Relaxed point defects in GeCd6Te8 (F-43m)

Each is one defect in a periodic cell, named by the atoms that it adds and removes. Nearby atoms may have rearranged, and its site needn't be the most stable one. Unless it was free, the lattice is the bulk crystal's, which may come from another functional.

One interstitial Cu atom (Cd24CuGe4Te32), relaxed in r2SCAN+rVV10 with the lattice free:
61
Lattice="0 0 -12.701 12.701 0 0 0 -12.701 0" pbc="T T T"
Cd 9.557 -9.479 -12.462
Cd 3.108 -3.227 -12.462
Te 11.322 -7.714 -11.324
Te 1.343 -4.992 -11.324
Te 1.507 -11.151 -11.155
Te 7.805 -11.231 -11.235
Te 4.78 -7.878 -11.155
Te 7.885 -4.828 -11.155
Te 11.158 -1.555 -11.155
Te 4.86 -1.475 -11.235
Cd 9.557 -12.458 -9.483
Cd 6.578 -9.479 -9.483
Cd 12.333 -9.511 -9.515
Cd 9.525 -6.703 -9.515
Cd 3.14 -6.003 -9.515
Cd 0.332 -3.195 -9.515
Cd 6.087 -3.227 -9.483
Cd 3.108 -0.249 -9.483
Te 4.78 -11.151 -7.882
Te 1.517 -7.888 -7.892
Te 11.148 -4.818 -7.892
Te 7.885 -1.555 -7.882
Te 11.322 -11.32 -7.718
Te 7.716 -7.714 -7.718
Te 4.949 -4.992 -7.718
Te 1.343 -1.386 -7.718
Cd 9.525 -9.511 -6.707
Cd 3.14 -3.195 -6.707
Ge 12.683 -6.353 -6.357
Ge 6.332 -0.003 -6.357
Cd 3.14 -9.511 -6.007
Cd 9.525 -3.195 -6.007
Te 1.343 -11.32 -4.996
Te 4.949 -7.714 -4.996
Te 7.716 -4.992 -4.996
Te 11.322 -1.386 -4.996
Te 7.885 -11.151 -4.832
Te 11.148 -7.888 -4.823
Te 1.517 -4.818 -4.823
Te 4.78 -1.555 -4.832
Cd 3.108 -12.458 -3.232
Cd 0.332 -9.511 -3.199
Cd 6.087 -9.479 -3.232
Cd 3.14 -6.703 -3.199
Cd 9.525 -6.003 -3.199
Cd 6.578 -3.227 -3.232
Cd 12.333 -3.195 -3.199
Cd 9.557 -0.249 -3.232
Te 11.158 -11.151 -1.559
Te 7.885 -7.878 -1.559
Te 4.78 -4.828 -1.559
Te 1.507 -1.555 -1.559
Te 4.86 -11.231 -1.479
Te 7.805 -1.475 -1.479
Te 1.343 -7.714 -1.39
Te 11.322 -4.992 -1.39
Cd 3.108 -9.479 -0.253
Cd 9.557 -3.227 -0.253
Ge 6.332 -6.353 -0.007
Cu 6.332 -0.003 -0.007
Ge 12.683 -0.003 -0.007
